Relaxed structures: Al0.375Ga0.625N/Al0.625Ga0.375N on GaN(0001)

Each layer is strained to the substrate's lattice, and an alloy is one quasirandom cell.

A superlattice of the two layers (Al24Ga24N48), relaxed in r2SCAN:
96
Lattice="6.364 0 0 -3.182 5.5114 0 0 0 30.3025" pbc="T T T"
N 1.553 0.937 0.612
N 4.812 0.937 0.608
N 3.183 3.678 0.648
N 0 3.634 0.659
Al -0.001 1.834 1.242
Ga 3.184 1.829 1.232
Ga -1.586 4.598 1.257
Ga 1.587 4.6 1.252
N 3.185 1.835 3.186
N -0.002 1.877 3.154
N -1.555 4.573 3.219
N 1.556 4.575 3.209
Ga 1.585 0.923 3.797
Ga 4.779 0.919 3.807
Al 0.004 3.668 3.803
Ga 3.179 3.675 3.812
N 1.592 0.922 5.747
N 0.038 3.691 5.716
N 4.774 0.88 5.768
N 3.148 3.691 5.774
Ga 0 1.841 6.363
Ga 3.184 1.836 6.382
Ga -1.585 4.59 6.358
Al 1.588 4.591 6.359
N 0.001 1.798 8.318
N -1.621 4.614 8.321
N 1.623 4.614 8.265
N 3.182 1.834 8.353
Al 1.588 0.919 8.898
Al 4.777 0.913 8.888
Ga 0.006 3.675 8.893
Al 3.177 3.679 8.877
N 1.552 0.937 10.797
N 4.811 0.934 10.79
N 0.002 3.636 10.842
N 3.178 3.681 10.771
Al -0.001 1.834 11.418
Ga 3.182 1.838 11.398
Ga -1.594 4.595 11.425
Ga 1.593 4.595 11.431
N -0.001 1.878 13.325
N 3.182 1.838 13.352
N -1.558 4.573 13.387
N 1.557 4.574 13.391
Ga 1.584 0.924 13.972
Ga 4.779 0.925 13.974
Al -0.001 3.666 13.975
Ga 3.182 3.673 13.989
N 1.589 0.923 15.933
N 4.774 0.923 15.934
N -0.001 3.668 15.886
N 3.181 3.67 15.95
Al -0.001 1.837 16.487
Al 3.181 1.831 16.495
Al -1.586 4.595 16.475
Al 1.585 4.595 16.475
N 0 1.796 18.383
N 3.181 1.792 18.388
N -1.588 4.636 18.365
N 1.587 4.636 18.365
Al 1.59 0.922 18.98
Al 4.773 0.922 18.98
Ga -0.001 3.673 18.976
Ga 3.181 3.674 18.968
N 1.59 0.958 20.888
N 4.773 0.958 20.888
N -0.001 3.638 20.921
N 3.181 3.638 20.916
Al -0.001 1.832 21.488
Al 3.181 1.833 21.485
Ga -1.592 4.598 21.512
Ga 1.591 4.598 21.512
N -0.001 1.875 23.385
N 3.182 1.877 23.383
N -1.592 4.554 23.473
N 1.591 4.554 23.473
Ga 1.591 0.927 24.021
Ga 4.772 0.927 24.021
Al 0 3.666 24.028
Al 3.182 3.666 24.031
N 0 3.665 25.93
N 3.182 3.664 25.935
N 1.592 0.923 25.976
N 4.772 0.923 25.976
Al 0 1.837 26.522
Al 3.182 1.836 26.53
Al -1.59 4.589 26.501
Al 1.59 4.589 26.501
N 0 1.796 28.413
N 3.182 1.794 28.425
N -1.589 4.632 28.392
N 1.589 4.632 28.392
Al 1.587 0.919 29.007
Al 4.777 0.919 29.005
Ga 0 3.67 29.009
Ga 3.182 3.676 29.004

A superlattice of the two layers (Al22Ga26N48), relaxed in r2SCAN:
96
Lattice="6.364 0 0 -3.182 5.5114 0 0 0 30.3025" pbc="T T T"
N 3.185 1.833 0.598
N -0.002 1.876 0.621
N -1.555 4.57 0.686
N 1.556 4.573 0.677
Ga 1.592 0.925 1.247
Ga 4.773 0.921 1.258
Al 0.004 3.666 1.264
Ga 3.179 3.664 1.264
N 1.595 0.921 3.194
N 4.772 0.88 3.215
N 0.037 3.688 3.17
N 3.148 3.686 3.222
Ga 0 1.838 3.81
Ga 3.185 1.833 3.832
Ga -1.585 4.589 3.805
Al 1.588 4.589 3.804
N 1.623 4.612 5.707
N 0.002 1.795 5.761
N 3.182 1.832 5.797
N -1.621 4.613 5.764
Al 1.588 0.917 6.343
Al 4.777 0.911 6.329
Ga 0.006 3.673 6.333
Al 3.177 3.677 6.316
N 1.553 0.936 8.239
N 4.812 0.933 8.228
N 3.179 3.679 8.206
N 0.002 3.634 8.279
Ga 3.185 1.838 8.836
Al -0.002 1.833 8.856
Ga -1.594 4.591 8.862
Ga 1.594 4.594 8.863
N 3.185 1.84 10.788
N -0.003 1.878 10.76
N -1.559 4.57 10.822
N 1.558 4.573 10.816
Ga 1.584 0.923 11.394
Ga 4.78 0.92 11.405
Al 0.003 3.667 11.405
Ga 3.179 3.675 11.424
N 1.589 0.923 13.341
N 0.036 3.688 13.315
N 4.775 0.882 13.362
N 3.147 3.691 13.383
Ga -0.001 1.839 13.967
Ga 3.183 1.831 13.973
Ga -1.583 4.593 13.955
Al 1.584 4.595 13.952
N 0 1.798 15.929
N 3.181 1.794 15.933
N -1.589 4.638 15.91
N 1.586 4.639 15.854
Al 1.59 0.925 16.51
Al 4.772 0.918 16.499
Ga 0.005 3.678 16.494
Ga 3.174 3.679 16.485
N 1.59 0.959 18.412
N 4.773 0.956 18.406
N 0.002 3.641 18.438
N 3.178 3.641 18.433
Al -0.001 1.835 19.004
Al 3.182 1.835 19.001
Ga -1.593 4.598 19.028
Ga 1.591 4.599 19.034
N -0.001 1.879 20.898
N 3.182 1.879 20.895
N -1.592 4.556 20.986
N 1.591 4.556 20.989
Ga 1.591 0.93 21.532
Ga 4.772 0.931 21.534
Al -0.001 3.668 21.541
Al 3.182 3.668 21.542
N -0.001 3.667 23.441
N 3.182 3.667 23.441
N 1.591 0.925 23.483
N 4.772 0.926 23.484
Al 0 1.838 24.032
Al 3.181 1.838 24.034
Al -1.592 4.592 24.006
Al 1.591 4.591 24.006
N 0 1.795 25.919
N 3.181 1.796 25.923
N -1.591 4.635 25.895
N 1.591 4.634 25.895
Al 1.589 0.922 26.51
Al 4.774 0.922 26.507
Ga 0 3.673 26.502
Ga 3.182 3.675 26.506
N 1.589 0.958 28.416
N 4.776 0.959 28.411
N 0 3.635 28.443
N 3.183 3.638 28.451
Al -0.001 1.833 29.019
Al 3.184 1.829 29.007
Ga -1.588 4.597 29.036
Ga 1.588 4.6 29.031
